Relaxed surfaces of NiIn4Nb5O20 (P2/c)

Miller indices refer to the conventional cell with roughly a = 11.3 Å, b = 5.7 Å, c = 10.8 Å, beta = 92.5°. A slab's termination, or an adsorbate's site, needn't be the most stable one. Unless it was free, the lattice is the bulk crystal's, which may come from another functional.

A (010) slab (16 In, 20 Nb, 4 Ni and 80 O atoms), relaxed in r2SCAN:
120
Lattice="10.8505 0 0 -0.5575 11.3391 0 0 0 25.0397" pbc="T T F"
O 9.328 5.341 6.139
O 8.836 1.406 6.153
O 5.088 3.03 6.158
O 2.144 3.694 6.155
O 6.404 6.006 6.184
O 2.742 7.664 6.158
O -0.22 8.306 6.153
O 6.865 9.923 6.202
O 1.013 0.732 6.275
O 3.813 10.582 6.28
In 6.984 2.243 6.651
In 0.319 4.541 6.743
In 4.561 6.82 6.734
In 8.74 9.081 6.651
Ni 2.696 0.038 6.855
Nb 3.612 3.347 7.244
Nb 1.267 8.03 7.244
Nb 10.312 1.079 7.275
Nb 7.888 5.66 7.269
Nb 5.354 10.27 7.278
O 6.161 0.779 7.792
O 3.349 1.434 7.83
O 10.439 2.97 7.822
O 7.618 3.784 7.818
O 3.847 5.233 7.794
O 1.043 6.124 7.792
O 8.097 7.551 7.836
O 1.502 9.911 7.828
O 9.506 10.565 7.808
O 5.301 8.37 7.865
O 2.218 3.772 8.936
O 9.247 5.247 8.932
O 2.661 7.575 8.939
O 0.732 0.775 9.002
O 8.837 1.42 9.004
O 4.938 2.992 8.971
O 6.465 6.073 8.983
O -0.079 8.343 8.957
O 4.151 10.552 9.018
O 6.88 9.986 9.062
Nb 9.046 3.295 9.439
Nb 2.434 5.675 9.415
Nb 4.855 1.112 9.514
Nb 6.642 7.942 9.454
Nb 0.014 10.231 9.489
In 9.973 6.786 10.149
In 1.56 2.246 10.243
In 5.723 4.523 10.21
In 3.308 9.085 10.255
Ni 7.563 11.281 10.257
O 6.373 0.975 10.566
O 10.507 3.249 10.621
O 7.58 3.516 10.597
O 3.891 5.581 10.595
O 0.973 5.777 10.586
O 8.137 7.826 10.585
O 5.221 8.086 10.644
O 9.342 10.354 10.56
O 3.38 1.176 10.676
O 1.483 10.147 10.667
O 8.805 1.175 11.865
O 5.081 3.249 11.919
O 2.154 3.516 11.943
O 9.317 5.581 11.945
O -0.203 8.086 11.896
O 6.909 10.146 11.873
O 0.948 0.975 11.976
O 6.398 5.778 11.954
O 2.712 7.826 11.956
O 3.917 10.354 11.981
In 6.985 2.247 12.298
In 0.298 4.523 12.33
In 8.733 9.085 12.285
Ni 2.136 11.28 12.284
In 4.548 6.786 12.391
Nb 10.279 1.112 13.027
Nb 3.621 3.295 13.101
Nb 7.859 5.675 13.126
Nb 1.217 7.942 13.087
Nb 5.44 10.23 13.051
O 6.158 0.774 13.538
O 3.412 1.419 13.536
O 1.454 9.986 13.478
O 9.576 10.551 13.523
O 10.364 2.992 13.569
O 7.643 3.772 13.605
O 3.822 5.247 13.608
O 1.039 6.073 13.558
O 8.087 7.575 13.601
O 5.347 8.343 13.583
O 0.737 0.779 14.748
O 8.775 1.434 14.71
O 5.014 2.97 14.718
O 2.194 3.784 14.723
O 9.272 5.232 14.746
O 6.469 6.123 14.749
O 2.672 7.551 14.705
O -0.124 8.37 14.676
O 6.929 9.911 14.711
O 4.082 10.564 14.733
Nb 4.888 1.079 15.266
Nb 9.038 3.347 15.296
Nb 2.463 5.659 15.271
Nb 6.693 8.029 15.297
Nb -0.072 10.27 15.263
Ni 8.121 0.037 15.685
In 5.745 4.541 15.798
In 9.987 6.82 15.806
In 1.559 2.242 15.89
In 3.314 9.082 15.889
O 6.439 0.732 16.266
O 1.44 9.923 16.338
O 9.238 10.584 16.261
O 3.411 1.406 16.387
O 10.514 3.03 16.382
O 7.57 3.693 16.385
O 3.904 5.341 16.402
O 0.979 6.006 16.356
O 8.168 7.664 16.382
O 5.206 8.306 16.387

A (010) slab with H added as an adsorbate (1 H, 16 In, 20 Nb, 4 Ni and 80 O atoms, net moment 1 μB), relaxed in r2SCAN with the first 40 atoms held:
121
Lattice="10.8505 0 0 -0.5575 11.3391 0 0 0 25.0397" pbc="T T F"
O 9.328 5.341 6.139
O 8.836 1.406 6.153
O 5.088 3.03 6.158
O 2.144 3.694 6.155
O 6.404 6.006 6.184
O 2.742 7.664 6.158
O -0.22 8.306 6.153
O 6.865 9.923 6.202
O 1.013 0.732 6.275
O 3.813 10.582 6.28
In 6.984 2.243 6.651
In 0.319 4.541 6.743
In 4.561 6.82 6.734
In 8.74 9.081 6.651
Ni 2.696 0.038 6.855
Nb 3.612 3.347 7.244
Nb 1.267 8.03 7.244
Nb 10.312 1.079 7.275
Nb 7.888 5.66 7.269
Nb 5.354 10.27 7.278
O 6.161 0.779 7.792
O 3.349 1.434 7.83
O 10.439 2.97 7.822
O 7.618 3.784 7.818
O 3.847 5.233 7.794
O 1.043 6.124 7.792
O 8.097 7.551 7.836
O 1.502 9.911 7.828
O 9.506 10.565 7.808
O 5.301 8.37 7.865
O 2.218 3.772 8.936
O 9.247 5.247 8.932
O 2.661 7.575 8.939
O 0.732 0.775 9.002
O 8.837 1.42 9.004
O 4.938 2.992 8.971
O 6.465 6.073 8.983
O -0.079 8.343 8.957
O 4.151 10.552 9.018
O 6.88 9.986 9.062
Nb 9.05 3.297 9.442
Nb 2.438 5.675 9.413
Nb 6.637 7.945 9.447
Nb 4.853 1.112 9.51
Nb 0.018 10.23 9.489
In 1.548 2.256 10.24
In 5.726 4.52 10.207
In 9.985 6.785 10.157
In 3.305 9.082 10.258
Ni 7.566 11.284 10.252
O 6.372 0.975 10.571
O 10.504 3.266 10.634
O 7.579 3.514 10.6
O 3.894 5.572 10.598
O 0.981 5.779 10.592
O 8.137 7.808 10.573
O 5.222 8.075 10.647
O 9.341 10.355 10.566
O 3.382 1.208 10.661
O 1.47 10.122 10.664
O 8.805 1.179 11.875
O 5.09 3.257 11.941
O 9.309 5.565 11.95
O 6.915 10.142 11.88
O 0.912 0.987 11.973
O 2.151 3.515 11.957
O 6.398 5.776 11.962
O 2.712 7.806 11.965
O -0.234 8.053 11.958
O 3.939 10.339 11.963
In 8.724 9.064 12.244
Ni 2.147 11.328 12.224
In 6.976 2.235 12.292
In 0.322 4.568 12.36
In 4.545 6.777 12.399
Nb 10.276 1.154 13.029
Nb 5.431 10.226 13.038
Nb 3.619 3.303 13.106
Nb 7.861 5.664 13.125
Nb 1.246 8.023 13.111
O 9.536 10.532 13.542
O 6.159 0.774 13.558
O 3.443 1.448 13.579
O 10.371 3.002 13.578
O 7.631 3.76 13.609
O 3.832 5.24 13.634
O 1.021 6.072 13.644
O 8.091 7.576 13.609
O 5.324 8.345 13.609
O 1.395 9.867 13.56
O 0.757 0.761 14.748
O 8.759 1.439 14.716
O 2.189 3.774 14.733
O 2.659 7.53 14.742
O 6.935 9.902 14.722
O 4.09 10.569 14.722
O 4.988 2.976 14.792
O 9.244 5.212 14.753
O 6.473 6.119 14.754
O -0.083 8.352 14.881
Nb 4.836 1.091 15.249
Nb -0.198 10.254 15.155
Nb 8.984 3.33 15.303
Nb 2.425 5.646 15.29
Nb 6.744 8.004 15.303
Ni 8.024 0.047 15.663
In 5.72 4.571 15.829
In 3.424 9.027 15.83
In 1.498 2.267 15.884
In 10.005 6.73 15.859
O 9.193 10.595 16.221
O 6.386 0.737 16.279
O 3.299 1.274 16.393
O 10.47 3.036 16.397
O 7.538 3.699 16.408
O 3.885 5.35 16.42
O 0.982 5.942 16.442
O 8.192 7.621 16.405
O 5.272 8.277 16.422
O 1.598 10.07 16.411
H 1.963 10.967 16.596

A (010) slab with H added as an adsorbate (1 H, 16 In, 20 Nb, 4 Ni and 80 O atoms, net moment 1 μB), relaxed in r2SCAN with the first 40 atoms held:
121
Lattice="10.8505 0 0 -0.5575 11.3391 0 0 0 25.0397" pbc="T T F"
O 9.328 5.341 6.139
O 8.836 1.406 6.153
O 5.088 3.03 6.158
O 2.144 3.694 6.155
O 6.404 6.006 6.184
O 2.742 7.664 6.158
O -0.22 8.306 6.153
O 6.865 9.923 6.202
O 1.013 0.732 6.275
O 3.813 10.582 6.28
In 6.984 2.243 6.651
In 0.319 4.541 6.743
In 4.561 6.82 6.734
In 8.74 9.081 6.651
Ni 2.696 0.038 6.855
Nb 3.612 3.347 7.244
Nb 1.267 8.03 7.244
Nb 10.312 1.079 7.275
Nb 7.888 5.66 7.269
Nb 5.354 10.27 7.278
O 6.161 0.779 7.792
O 3.349 1.434 7.83
O 10.439 2.97 7.822
O 7.618 3.784 7.818
O 3.847 5.233 7.794
O 1.043 6.124 7.792
O 8.097 7.551 7.836
O 1.502 9.911 7.828
O 9.506 10.565 7.808
O 5.301 8.37 7.865
O 2.218 3.772 8.936
O 9.247 5.247 8.932
O 2.661 7.575 8.939
O 0.732 0.775 9.002
O 8.837 1.42 9.004
O 4.938 2.992 8.971
O 6.465 6.073 8.983
O -0.079 8.343 8.957
O 4.151 10.552 9.018
O 6.88 9.986 9.062
Nb 9.033 3.293 9.437
Nb 2.433 5.675 9.416
Nb 4.869 1.112 9.502
Nb 6.643 7.943 9.456
Nb 0.012 10.231 9.488
In 1.539 2.264 10.228
In 5.723 4.519 10.215
In 9.977 6.783 10.15
In 3.304 9.081 10.264
Ni 7.566 11.274 10.265
O 6.379 0.974 10.574
O 3.384 1.232 10.634
O 10.495 3.259 10.621
O 7.577 3.507 10.606
O 3.889 5.575 10.603
O 0.975 5.775 10.595
O 8.142 7.82 10.588
O 5.22 8.072 10.648
O 9.342 10.351 10.575
O 1.477 10.141 10.651
O 8.797 1.159 11.896
O 5.086 3.252 11.943
O -0.193 8.076 11.928
O 6.909 10.124 11.883
O 0.917 0.998 11.957
O 2.15 3.516 11.957
O 9.319 5.577 11.961
O 6.401 5.767 11.966
O 2.708 7.817 11.984
O 3.941 10.346 11.963
Ni 2.718 0.057 12.132
In 6.972 2.223 12.315
In 0.283 4.495 12.337
In 8.739 9.073 12.293
In 4.548 6.771 12.399
Nb 10.284 1.08 13.041
Nb 5.437 10.202 13.046
Nb 3.616 3.292 13.115
Nb 7.858 5.661 13.138
Nb 1.215 7.884 13.117
O 9.603 10.518 13.548
O 6.13 0.737 13.557
O 3.418 1.439 13.558
O 10.372 2.962 13.597
O 7.647 3.753 13.615
O 3.826 5.247 13.646
O 1.048 6.041 13.573
O 8.079 7.564 13.612
O 5.337 8.322 13.606
O 1.559 9.951 13.576
H 2.426 10.169 13.999
O 8.755 1.411 14.741
O 2.201 3.772 14.748
O -0.128 8.35 14.695
O 6.909 9.891 14.735
O 3.942 10.518 14.732
O 0.737 0.738 14.781
O 5.016 2.953 14.752
O 9.274 5.214 14.759
O 6.473 6.106 14.767
O 2.669 7.535 14.762
Nb 4.84 1.061 15.264
Nb 9.031 3.329 15.309
Nb 2.481 5.64 15.307
Nb 6.699 8.013 15.31
Nb -0.092 10.239 15.318
Ni 8.095 0.024 15.71
In 5.746 4.526 15.819
In 9.992 6.792 15.83
In 1.538 2.233 15.899
In 3.329 9.024 16.013
O 6.381 0.67 16.264
O 9.216 10.555 16.3
O 3.383 1.389 16.405
O 10.501 3.013 16.404
O 7.569 3.677 16.405
O 3.912 5.327 16.449
O 0.981 5.975 16.379
O 8.175 7.645 16.391
O 5.223 8.28 16.438
O 1.421 9.872 16.399

A (010) slab with H added as an adsorbate (1 H, 16 In, 20 Nb, 4 Ni and 80 O atoms, net moment 1 μB), relaxed in r2SCAN with the first 40 atoms held:
121
Lattice="10.8505 0 0 -0.5575 11.3391 0 0 0 25.0397" pbc="T T F"
O 9.328 5.341 6.139
O 8.836 1.406 6.153
O 5.088 3.03 6.158
O 2.144 3.694 6.155
O 6.404 6.006 6.184
O 2.742 7.664 6.158
O -0.22 8.306 6.153
O 6.865 9.923 6.202
O 1.013 0.732 6.275
O 3.813 10.582 6.28
In 6.984 2.243 6.651
In 0.319 4.541 6.743
In 4.561 6.82 6.734
In 8.74 9.081 6.651
Ni 2.696 0.038 6.855
Nb 3.612 3.347 7.244
Nb 1.267 8.03 7.244
Nb 10.312 1.079 7.275
Nb 7.888 5.66 7.269
Nb 5.354 10.27 7.278
O 6.161 0.779 7.792
O 3.349 1.434 7.83
O 10.439 2.97 7.822
O 7.618 3.784 7.818
O 3.847 5.233 7.794
O 1.043 6.124 7.792
O 8.097 7.551 7.836
O 1.502 9.911 7.828
O 9.506 10.565 7.808
O 5.301 8.37 7.865
O 2.218 3.772 8.936
O 9.247 5.247 8.932
O 2.661 7.575 8.939
O 0.732 0.775 9.002
O 8.837 1.42 9.004
O 4.938 2.992 8.971
O 6.465 6.073 8.983
O -0.079 8.343 8.957
O 4.151 10.552 9.018
O 6.88 9.986 9.062
Nb 9.045 3.294 9.44
Nb 2.433 5.673 9.414
Nb 4.86 1.113 9.508
Nb 6.642 7.945 9.455
Nb 0.016 10.23 9.49
In 9.979 6.785 10.148
In 1.549 2.25 10.244
In 5.724 4.522 10.207
In 3.298 9.087 10.255
Ni 7.562 11.279 10.256
O 6.375 0.974 10.57
O 10.504 3.257 10.624
O 7.579 3.517 10.6
O 3.892 5.575 10.597
O 0.976 5.773 10.593
O 8.137 7.819 10.586
O 5.218 8.078 10.645
O 9.338 10.356 10.562
O 3.386 1.209 10.657
O 1.468 10.133 10.668
O 8.798 1.182 11.865
O 5.087 3.251 11.928
O 9.318 5.565 11.947
O -0.215 8.056 11.916
O 6.907 10.132 11.877
O 0.932 0.999 12.001
O 2.162 3.516 11.953
O 6.395 5.77 11.973
O 2.703 7.813 11.961
O 3.929 10.339 11.969
Ni 2.719 0.015 12.208
In 6.976 2.239 12.301
In 0.304 4.516 12.346
In 8.742 9.087 12.282
In 4.541 6.78 12.384
Nb 10.257 1.1 13.033
Nb 5.429 10.22 13.039
Nb 3.627 3.298 13.108
Nb 7.869 5.659 13.121
Nb 1.217 7.934 13.094
O 9.574 10.557 13.523
O 6.184 0.755 13.558
O 3.438 1.439 13.584
O 10.378 2.991 13.597
O 7.647 3.763 13.611
O 3.839 5.243 13.629
O 1.04 6.055 13.592
O 8.064 7.568 13.59
O 5.327 8.328 13.61
O 1.419 9.885 13.585
O 8.8 1.439 14.728
O 5.035 2.97 14.733
O 2.207 3.776 14.734
O 2.678 7.523 14.725
O -0.169 8.316 14.722
O 6.925 9.884 14.703
O 4.086 10.563 14.743
O 0.716 0.753 14.838
O 9.263 5.225 14.756
O 6.508 6.107 14.802
Nb 0.193 10.208 15.111
Nb 4.829 1.09 15.259
Nb 9.039 3.333 15.305
Nb 2.474 5.645 15.289
Nb 6.723 7.995 15.284
Ni 8.007 0.052 15.608
In 5.75 4.524 15.832
In 10.015 6.756 15.845
In 1.534 2.271 15.919
In 3.406 9.029 15.877
O 6.405 0.738 16.278
O 9.177 10.481 16.263
O 3.383 1.421 16.408
O 10.509 3.054 16.416
O 7.576 3.689 16.404
O 3.918 5.332 16.424
O 1.002 5.968 16.404
O 8.243 7.763 16.391
O 5.269 8.277 16.416
O 1.532 9.874 16.356
H 8.86 9.601 16.545

A (010) slab with H added as an adsorbate (1 H, 16 In, 20 Nb, 4 Ni and 80 O atoms, net moment 1 μB), relaxed in r2SCAN with the first 40 atoms held:
121
Lattice="10.8505 0 0 -0.5575 11.3391 0 0 0 25.0397" pbc="T T F"
O 9.328 5.341 6.139
O 8.836 1.406 6.153
O 5.088 3.03 6.158
O 2.144 3.694 6.155
O 6.404 6.006 6.184
O 2.742 7.664 6.158
O -0.22 8.306 6.153
O 6.865 9.923 6.202
O 1.013 0.732 6.275
O 3.813 10.582 6.28
In 6.984 2.243 6.651
In 0.319 4.541 6.743
In 4.561 6.82 6.734
In 8.74 9.081 6.651
Ni 2.696 0.038 6.855
Nb 3.612 3.347 7.244
Nb 1.267 8.03 7.244
Nb 10.312 1.079 7.275
Nb 7.888 5.66 7.269
Nb 5.354 10.27 7.278
O 6.161 0.779 7.792
O 3.349 1.434 7.83
O 10.439 2.97 7.822
O 7.618 3.784 7.818
O 3.847 5.233 7.794
O 1.043 6.124 7.792
O 8.097 7.551 7.836
O 1.502 9.911 7.828
O 9.506 10.565 7.808
O 5.301 8.37 7.865
O 2.218 3.772 8.936
O 9.247 5.247 8.932
O 2.661 7.575 8.939
O 0.732 0.775 9.002
O 8.837 1.42 9.004
O 4.938 2.992 8.971
O 6.465 6.073 8.983
O -0.079 8.343 8.957
O 4.151 10.552 9.018
O 6.88 9.986 9.062
Nb 9.049 3.297 9.443
Nb 2.431 5.676 9.414
Nb 4.855 1.112 9.508
Nb 6.646 7.947 9.451
Nb 0.012 10.228 9.489
In 1.551 2.249 10.24
In 5.724 4.525 10.195
In 9.979 6.787 10.16
In 3.301 9.087 10.258
Ni 7.569 11.282 10.253
O 6.375 0.971 10.566
O 10.504 3.264 10.631
O 7.574 3.517 10.595
O 3.89 5.569 10.599
O 0.975 5.767 10.593
O 8.132 7.818 10.59
O 5.218 8.085 10.641
O 9.338 10.352 10.565
O 3.389 1.2 10.663
O 1.471 10.124 10.662
O 8.805 1.177 11.856
O 5.077 3.254 11.93
O -0.225 8.057 11.912
O 6.915 10.129 11.882
O 0.93 0.988 11.964
O 2.16 3.513 11.957
O 9.305 5.568 11.961
O 6.382 5.772 11.961
O 2.702 7.81 11.956
O 3.929 10.328 12.006
Ni 2.135 11.313 12.208
In 6.985 2.23 12.286
In 8.751 9.076 12.293
In 0.305 4.541 12.359
In 4.542 6.806 12.371
Nb 10.277 1.102 13.024
Nb 5.451 10.223 13.045
Nb 3.632 3.382 13.098
Nb 7.846 5.67 13.121
Nb 1.222 8.014 13.101
O 6.14 0.765 13.528
O 9.531 10.565 13.55
O 3.437 1.429 13.589
O 10.375 2.994 13.597
O 7.643 3.756 13.59
O 3.822 5.256 13.603
O 1.023 6.065 13.62
O 8.061 7.564 13.611
O 5.327 8.333 13.61
O 1.419 9.874 13.577
O 0.773 0.759 14.735
O 8.778 1.438 14.694
O 5.027 2.999 14.729
O 2.184 3.787 14.729
O 2.653 7.536 14.73
O -0.179 8.346 14.725
O 6.909 9.886 14.735
O 9.202 5.219 14.793
O 6.448 6.101 14.763
O 4.144 10.568 14.839
Nb 4.665 1.114 15.115
Nb 0.029 10.231 15.246
Nb 8.984 3.326 15.273
Nb 2.381 5.67 15.288
Nb 6.674 7.99 15.312
Ni 7.702 11.273 15.611
In 5.69 4.566 15.844
In 9.958 6.796 15.834
In 1.448 2.285 15.88
In 3.324 9.044 15.912
O 6.533 0.836 16.268
O 9.306 10.585 16.273
O 3.326 1.442 16.359
O 10.437 3.042 16.409
O 7.471 3.57 16.387
O 3.853 5.355 16.405
O 0.937 5.982 16.422
O 8.137 7.637 16.412
O 5.203 8.27 16.42
O 1.476 9.9 16.396
H 6.845 1.712 16.568

A (010) slab with H added as an adsorbate (1 H, 16 In, 20 Nb, 4 Ni and 80 O atoms, net moment 0.9 μB), relaxed in r2SCAN with the first 40 atoms held:
121
Lattice="10.8505 0 0 -0.5575 11.3391 0 0 0 25.0397" pbc="T T F"
O 9.328 5.341 6.139
O 8.836 1.406 6.153
O 5.088 3.03 6.158
O 2.144 3.694 6.155
O 6.404 6.006 6.184
O 2.742 7.664 6.158
O -0.22 8.306 6.153
O 6.865 9.923 6.202
O 1.013 0.732 6.275
O 3.813 10.582 6.28
In 6.984 2.243 6.651
In 0.319 4.541 6.743
In 4.561 6.82 6.734
In 8.74 9.081 6.651
Ni 2.696 0.038 6.855
Nb 3.612 3.347 7.244
Nb 1.267 8.03 7.244
Nb 10.312 1.079 7.275
Nb 7.888 5.66 7.269
Nb 5.354 10.27 7.278
O 6.161 0.779 7.792
O 3.349 1.434 7.83
O 10.439 2.97 7.822
O 7.618 3.784 7.818
O 3.847 5.233 7.794
O 1.043 6.124 7.792
O 8.097 7.551 7.836
O 1.502 9.911 7.828
O 9.506 10.565 7.808
O 5.301 8.37 7.865
O 2.218 3.772 8.936
O 9.247 5.247 8.932
O 2.661 7.575 8.939
O 0.732 0.775 9.002
O 8.837 1.42 9.004
O 4.938 2.992 8.971
O 6.465 6.073 8.983
O -0.079 8.343 8.957
O 4.151 10.552 9.018
O 6.88 9.986 9.062
Nb 9.048 3.295 9.437
Nb 2.427 5.672 9.419
Nb 4.857 1.114 9.511
Nb 6.654 7.949 9.456
Nb 0.014 10.227 9.485
In 1.53 2.252 10.248
In 5.728 4.525 10.197
In 9.979 6.782 10.157
In 3.305 9.083 10.24
Ni 7.564 11.278 10.27
O 6.371 0.971 10.589
O 3.374 1.211 10.645
O 10.491 3.26 10.639
O 7.578 3.519 10.596
O 3.895 5.563 10.596
O 0.974 5.761 10.593
O 8.14 7.83 10.592
O 5.23 8.094 10.65
O 9.339 10.367 10.564
O 1.474 10.13 10.652
O 8.813 1.171 11.928
O 5.095 3.235 11.92
O 2.146 3.518 11.94
O 2.734 7.814 11.924
O -0.213 8.061 11.882
O 6.914 10.127 11.901
O 0.909 0.987 12.011
O 9.31 5.572 11.961
O 6.394 5.783 11.967
O 3.945 10.378 11.955
Ni 2.135 11.33 12.186
In 7.001 2.249 12.287
In 8.781 9.116 12.291
In 0.284 4.504 12.381
In 4.544 6.792 12.37
Nb 5.415 10.19 13.032
Nb 10.278 1.065 13.106
Nb 3.626 3.342 13.075
Nb 7.859 5.688 13.131
Nb 1.233 7.966 13.061
O 3.406 1.424 13.53
O 1.461 9.862 13.529
O 6.31 0.754 13.641
O 7.618 3.787 13.609
O 3.872 5.229 13.599
O 1.055 6.054 13.575
O 8.068 7.614 13.597
O 5.318 8.348 13.616
O 9.572 10.541 13.609
O 10.401 2.975 13.672
O 4.919 2.977 14.738
O 2.178 3.795 14.696
O 2.735 7.503 14.664
O -0.048 8.288 14.686
O 4.077 10.595 14.715
O 8.772 1.482 14.834
O 9.235 5.261 14.752
O 6.509 6.139 14.792
O 6.905 9.941 14.794
O 0.719 0.741 14.867
Ni 7.404 0.373 15.24
Nb 4.479 1.134 15.249
Nb 0.288 10.182 15.22
Nb 8.955 3.379 15.328
Nb 2.441 5.661 15.26
Nb 6.794 8.027 15.299
In 5.686 4.556 15.79
In 10.053 6.781 15.823
In 3.522 8.975 15.825
In 1.317 2.391 15.893
O 6.073 0.934 16.308
O 1.741 9.878 16.329
O 3.127 1.497 16.439
O 7.483 3.725 16.398
O 3.887 5.367 16.398
O 1.007 5.972 16.409
O 8.279 7.738 16.41
O 5.341 8.25 16.437
O 10.393 3.192 16.501
O 9.772 10.037 16.526
H 9.079 9.373 16.684

A (010) slab (16 In, 20 Nb, 4 Ni and 80 O atoms), relaxed in r2SCAN with the first 40 atoms held:
120
Lattice="10.8505 0 0 -0.5575 11.3391 0 0 0 25.0397" pbc="T T F"
O 9.328 5.341 6.139
O 8.836 1.406 6.153
O 5.088 3.03 6.158
O 2.144 3.694 6.155
O 6.404 6.006 6.184
O 2.742 7.664 6.158
O -0.22 8.306 6.153
O 6.865 9.923 6.202
O 1.013 0.732 6.275
O 3.813 10.582 6.28
In 6.984 2.243 6.651
In 0.319 4.541 6.743
In 4.561 6.82 6.734
In 8.74 9.081 6.651
Ni 2.696 0.038 6.855
Nb 3.612 3.347 7.244
Nb 1.267 8.03 7.244
Nb 10.312 1.079 7.275
Nb 7.888 5.66 7.269
Nb 5.354 10.27 7.278
O 6.161 0.779 7.792
O 3.349 1.434 7.83
O 10.439 2.97 7.822
O 7.618 3.784 7.818
O 3.847 5.233 7.794
O 1.043 6.124 7.792
O 8.097 7.551 7.836
O 1.502 9.911 7.828
O 9.506 10.565 7.808
O 5.301 8.37 7.865
O 2.218 3.772 8.936
O 9.247 5.247 8.932
O 2.661 7.575 8.939
O 0.732 0.775 9.002
O 8.837 1.42 9.004
O 4.938 2.992 8.971
O 6.465 6.073 8.983
O -0.079 8.343 8.957
O 4.151 10.552 9.018
O 6.88 9.986 9.062
Nb 9.039 3.288 9.429
Nb 2.433 5.672 9.42
Nb 4.861 1.118 9.516
Nb 6.652 7.942 9.457
Nb 0.011 10.222 9.49
In 9.972 6.775 10.141
In 5.731 4.527 10.213
In 3.309 9.09 10.24
In 1.529 2.243 10.25
Ni 7.551 11.273 10.274
O 6.375 0.98 10.595
O 3.371 1.216 10.645
O 10.486 3.243 10.635
O 7.582 3.517 10.601
O 3.9 5.562 10.599
O 0.972 5.758 10.586
O 8.138 7.832 10.59
O 9.331 10.384 10.57
O 5.24 8.1 10.653
O 1.474 10.149 10.65
O -0.203 8.082 11.783
O 5.095 3.237 11.933
O 2.14 3.503 11.935
O 2.765 7.815 11.89
O 6.91 10.136 11.907
O 8.808 1.183 11.971
O 9.318 5.593 11.99
O 6.412 5.786 11.978
O 3.943 10.404 11.952
O 0.88 0.978 12.081
Ni 2.694 0.005 12.189
In 7.003 2.278 12.315
In 8.787 9.115 12.283
In 0.263 4.465 12.351
In 4.564 6.793 12.383
Nb 1.215 7.868 12.979
Nb 5.41 10.22 13.036
Nb 3.617 3.349 13.083
Nb 10.244 1.082 13.167
Nb 7.872 5.735 13.172
O 3.377 1.437 13.547
O 1.101 6.006 13.492
O 1.483 9.824 13.515
O 6.285 0.782 13.648
O 7.648 3.822 13.631
O 3.863 5.228 13.602
O 8.018 7.661 13.597
O 5.259 8.385 13.628
O 10.419 2.981 13.711
O 9.527 10.517 13.669
O -0.129 8.219 14.443
O 2.689 7.491 14.629
O 2.16 3.787 14.709
O 4.037 10.623 14.721
O 4.901 2.994 14.751
O 9.23 5.365 14.841
O 6.456 6.166 14.767
O 6.847 9.985 14.809
O 8.74 1.541 14.863
O 0.603 0.667 14.997
Nb 0.307 10.088 15.078
Ni 7.375 0.423 15.252
Nb 4.453 1.153 15.273
Nb 2.405 5.657 15.257
Nb 6.75 8.058 15.317
Nb 8.939 3.476 15.366
In 5.655 4.593 15.793
In 3.523 8.95 15.762
In 1.275 2.376 15.89
In 10.038 7 15.959
O 6.04 0.961 16.329
O 1.734 9.873 16.272
O 3.088 1.501 16.449
O 7.455 3.774 16.425
O 3.848 5.388 16.401
O 0.973 6.031 16.373
O 8.152 7.712 16.443
O 10.377 3.218 16.523
O 5.295 8.244 16.46
O 10.31 9.247 16.684
